Relaxed structures from a DFT study of interstitial F in amorphous In-Ga-Zn oxide (In:Ga:Zn = 1:2:1)

They can include metastable forms and reference structures, such as a clean host or a free molecule. Learned potentials proposed many of the starting structures, and made any amorphous part.

A periodic cell (FGa36In18O99Zn18, charge -1), relaxed in r2SCAN:
172
Lattice="12.9293 0 0 0 12.9293 0 0 0 12.9293" pbc="T T T"
Zn 5.021 2.209 0.037
O 6.167 11.26 0.13
In 5.62 5.34 0.421
Zn 12.646 7.59 0.383
Ga 4.673 12.396 0.422
Ga 2.253 10.661 0.469
In 9.47 5.896 0.622
O 4.529 7.354 0.705
In 5.248 9.381 0.744
Ga 7.853 11.944 0.678
O 0.921 4.034 0.757
O 0.665 0.583 1.044
O 11.452 9.024 1.036
O 3.654 4.689 1.092
Ga 12.022 1.524 1.265
O 10.305 0.968 1.404
O 9.186 7.864 1.378
O 5.043 0.92 1.502
O 1.177 7.89 1.531
O 3.95 10.937 1.521
In 2.74 6.644 1.586
O 1.361 10.801 2.12
O 7.518 2.293 2.443
O 6.065 4.898 2.438
O 9.176 4.932 2.477
O 7.742 12.427 2.502
Ga 0.885 3.636 2.621
Ga 10.508 8.768 2.621
O 6.082 8.91 2.567
Ga 0.796 12.488 2.553
Zn 7.806 8.192 2.665
Zn 9.119 1.259 2.849
O 12.371 2.49 2.793
Zn 0.586 9.176 2.822
Ga 6.179 1.031 3.022
Ga 7.612 4.042 2.961
O 9.016 9.741 3.115
O 2.47 2.89 3.247
In 4.167 4.267 3.225
Zn 3.571 11.463 3.361
O 11.052 7.151 3.526
O 12.194 12.769 3.491
O 0.454 5.104 3.6
O 3.337 6.191 3.579
O 4.94 2.426 3.822
O 11.806 9.576 3.834
O 2.125 12.858 3.793
Ga 9.706 5.938 3.929
Ga 8.304 11.212 3.857
Ga 3.317 1.399 4.108
O 4.715 12.897 4.056
O 8.345 7.115 4.218
Ga 5.626 9.384 4.281
O 3.856 9.849 4.391
Ga 11.846 1.557 4.456
O 10.015 1.798 4.502
O 0.987 8.132 4.504
O 6.705 10.796 4.713
O 7.044 1.035 4.809
O 7.663 4.116 4.814
O 9.593 11.974 4.894
In 1.659 6.093 5.019
Ga 12.043 7.897 4.954
In 11.616 11.335 4.967
Zn 12.05 4.661 5.081
Zn 4.698 6.598 5.152
O 6.02 7.923 5.334
O 12.707 2.912 5.437
O 10.177 4.922 5.356
In 6.076 2.947 5.517
O 4.816 4.68 5.46
In 2.379 9.227 5.672
Zn 1.278 12.687 5.727
O 0.861 10.754 5.768
In 5.921 12.434 5.819
In 8.849 0.817 5.944
O 2.513 1.435 5.936
Ga 7.777 7.525 5.876
O 12.304 0.418 5.994
O 12.65 6.333 5.988
O 3.107 7.219 6.21
O 2.079 4.409 6.253
Ga 8.682 4.366 6.4
Ga 1.268 2.817 6.463
O 11.065 8.346 6.466
O 5.008 1.638 6.927
O 8.184 8.978 6.948
O 8.029 6.066 7.009
O 4.309 11.893 6.983
O 7.675 12.363 6.97
O 7.474 2.856 7.143
Zn 3.708 4.829 7.073
O 11.396 11.229 7.085
Ga 3.499 0.562 7.43
Ga 11.39 0.102 7.614
O 9.929 1.229 7.753
O 2.504 9.415 7.764
In 10.128 9.689 7.781
O 1.732 12.523 7.753
In 12.213 7.19 7.899
O 5.009 8.516 8.017
In 0.649 10.616 7.958
O 9.529 4.267 8.118
Ga 3.294 7.575 8.171
Ga 6.808 8.799 8.239
Zn 4.421 10.391 8.173
Ga 6.166 2.176 8.308
O 0.956 2.499 8.254
O 4.064 5.872 8.548
O 1.25 6.836 8.49
Ga 7.694 11.924 8.745
Ga 8.799 6.033 8.752
O 12.097 9.219 8.807
O 6.499 10.497 8.876
Ga 9.728 2.668 9
O 6.57 0.602 9.105
Ga 1.188 0.816 9.069
O 9.425 11.146 9.07
O 12.365 12.915 9.143
O 10.559 6.673 9.178
O 3.178 1.079 9.273
O 7.848 7.72 9.299
O 5.18 3.296 9.379
Zn 0.169 3.575 9.693
Zn 5.476 5.192 9.671
O 11.363 2.586 9.831
O 7.603 5.267 10.058
O 1.153 10.449 10.06
O 4.142 10.888 10.111
Zn 3.444 2.873 10.184
O 3.079 7.958 10.173
In 1.385 6.288 10.444
O 8.456 2.465 10.46
O 2.009 4.161 10.625
Ga 2.767 9.761 10.588
Zn 3.776 12.705 10.59
Ga 11.894 1.05 10.743
O 12.448 5.16 10.654
Ga 12.541 9.577 10.675
O 7.742 11.869 10.739
O 0.825 1.21 10.875
Zn 6.194 10.56 10.89
Ga 11.181 6.637 10.987
Ga 9.619 11.429 11
In 7.03 0.912 11.07
In 7.343 7.282 11.245
O 10.39 0.185 11.328
O 5.239 6.168 11.326
O 12.713 7.794 11.251
O 10.904 10.074 11.31
Ga 7.828 4.076 11.478
O 9.611 7.538 11.709
O 6.022 8.827 11.747
O 5.105 0.543 11.752
Ga 3.939 7.414 11.786
O 3.201 2.515 12.261
O 6.248 3.507 12.294
O 2.412 6.235 12.286
O 3.202 9.357 12.381
Zn 1.862 1.055 12.515
In 9.634 1.867 12.546
O 11.782 2.33 12.515
O 9.358 3.965 12.51
Zn 12.227 4.235 12.495
F 0.634 10.246 12.515
O 2.891 12.264 12.505
Ga 2.418 4.217 12.576
O 7.533 5.92 12.785
Ga 10.007 9.11 12.776
O 8.992 10.71 12.815
O 7.905 0.735 12.913
O 11.467 5.999 12.912

A periodic cell (FGa36In18O99Zn18, charge -1), relaxed in HSE06:
172
Lattice="12.9293 0 0 0 12.9293 0 0 0 12.9293" pbc="T T T"
Zn 5.022 2.212 0.024
O 6.184 11.269 0.14
In 5.622 5.354 0.42
Zn 12.635 7.587 0.382
Ga 4.698 12.403 0.426
Ga 2.281 10.674 0.47
In 9.455 5.891 0.628
O 4.517 7.364 0.703
In 5.264 9.382 0.739
Ga 7.874 11.949 0.671
O 0.924 4.042 0.77
O 0.66 0.571 1.047
O 11.449 9.025 1.036
O 3.654 4.707 1.085
Ga 12.03 1.527 1.258
O 10.314 0.987 1.394
O 9.198 7.856 1.379
O 5.06 0.925 1.5
O 1.163 7.849 1.547
O 3.972 10.937 1.515
In 2.747 6.645 1.585
O 1.392 10.798 2.128
O 6.051 4.884 2.429
O 7.509 2.294 2.463
O 9.155 4.944 2.482
O 7.784 12.421 2.493
Ga 0.884 3.638 2.633
Ga 10.511 8.759 2.62
O 6.085 8.906 2.559
Ga 0.798 12.478 2.552
Zn 7.814 8.184 2.667
Zn 9.108 1.241 2.832
O 12.391 2.469 2.796
Zn 0.593 9.17 2.816
Ga 6.158 1.061 3.037
Ga 7.6 4.044 2.969
O 9.023 9.728 3.116
O 2.476 2.898 3.247
In 4.163 4.269 3.223
Zn 3.571 11.464 3.357
O 11.044 7.153 3.54
O 12.202 12.75 3.495
O 0.444 5.09 3.622
O 3.318 6.179 3.572
O 4.929 2.434 3.838
O 11.81 9.572 3.836
Ga 8.308 11.2 3.843
O 2.124 12.862 3.791
Ga 9.698 5.94 3.934
Ga 3.306 1.404 4.117
O 4.71 12.909 4.057
O 8.345 7.117 4.23
Ga 5.626 9.382 4.269
O 3.859 9.854 4.404
Ga 11.845 1.547 4.452
O 10.014 1.758 4.493
O 0.986 8.129 4.514
O 6.701 10.799 4.691
O 7.033 1.038 4.823
O 7.644 4.114 4.817
O 9.59 11.945 4.897
In 1.645 6.09 5.02
Ga 12.042 7.898 4.958
In 11.613 11.329 4.959
Zn 12.039 4.656 5.108
Zn 4.688 6.601 5.141
O 10.157 4.908 5.349
O 6.018 7.922 5.319
O 12.693 2.901 5.447
In 6.063 2.954 5.529
O 4.806 4.682 5.453
In 2.382 9.215 5.668
Zn 1.277 12.676 5.729
O 0.869 10.738 5.785
In 5.923 12.426 5.803
In 8.851 0.783 5.925
O 2.506 1.436 5.939
Ga 7.768 7.527 5.881
O 12.31 0.412 5.983
O 12.643 6.339 5.996
O 3.098 7.213 6.207
O 2.058 4.412 6.255
Ga 8.661 4.373 6.403
Ga 1.259 2.816 6.463
O 11.069 8.349 6.472
O 4.987 1.672 6.946
O 8.029 6.074 7.014
O 8.187 8.968 6.96
O 4.332 11.915 6.99
O 7.665 12.361 6.962
Zn 3.691 4.841 7.059
O 11.387 11.237 7.064
O 7.436 2.899 7.155
Ga 3.502 0.571 7.431
Ga 11.392 0.106 7.595
O 9.925 1.227 7.727
O 2.515 9.406 7.751
In 10.134 9.706 7.757
O 1.736 12.517 7.755
In 12.199 7.192 7.902
O 5.022 8.527 8.004
In 0.673 10.603 7.954
O 9.514 4.263 8.117
Ga 3.318 7.586 8.171
Zn 4.432 10.401 8.176
Ga 6.153 2.19 8.32
O 0.96 2.498 8.253
Ga 6.816 8.801 8.251
O 4.068 5.881 8.535
O 1.216 6.84 8.511
Ga 7.696 11.922 8.735
Ga 8.793 6.027 8.759
O 12.098 9.232 8.785
O 6.507 10.496 8.884
Ga 9.722 2.662 8.987
O 12.361 -0.001 9.121
O 6.601 0.62 9.1
Ga 1.187 0.815 9.06
O 9.421 11.134 9.06
O 10.559 6.658 9.181
O 3.174 1.07 9.274
O 7.826 7.701 9.308
O 5.176 3.298 9.408
Zn 0.158 3.574 9.692
Zn 5.462 5.198 9.683
O 11.354 2.58 9.819
O 7.609 5.267 10.075
O 1.151 10.423 10.051
O 4.136 10.886 10.109
Zn 3.434 2.865 10.194
O 3.083 7.96 10.171
In 1.372 6.278 10.444
O 8.46 2.462 10.458
O 2.003 4.163 10.638
Ga 12.531 9.565 10.645
Ga 2.769 9.757 10.59
Zn 3.795 12.705 10.596
Ga 11.893 1.045 10.721
O 12.445 5.16 10.665
O 7.759 11.87 10.728
O 0.818 1.189 10.867
Zn 6.221 10.556 10.896
Ga 11.173 6.638 10.991
Ga 9.632 11.431 10.991
In 7.054 0.898 11.062
O 12.701 7.795 11.249
O 10.398 0.187 11.32
O 5.238 6.19 11.334
In 7.351 7.283 11.255
O 10.915 10.082 11.305
Ga 7.822 4.061 11.474
O 5.132 0.548 11.749
O 9.611 7.555 11.703
Ga 3.914 7.405 11.792
O 6.078 8.843 11.776
O 3.192 2.515 12.269
O 6.243 3.533 12.306
O 2.4 6.238 12.277
O 3.214 9.36 12.377
Zn 1.854 1.044 12.511
In 9.649 1.871 12.54
O 11.786 2.338 12.515
O 9.331 3.956 12.526
Zn 12.232 4.245 12.507
F 0.671 10.275 12.521
O 2.919 12.276 12.514
Ga 2.414 4.217 12.583
O 7.526 5.95 12.804
Ga 10.014 9.114 12.771
O 9.008 10.717 12.804
O 7.93 0.735 12.896
O 11.44 5.998 12.907
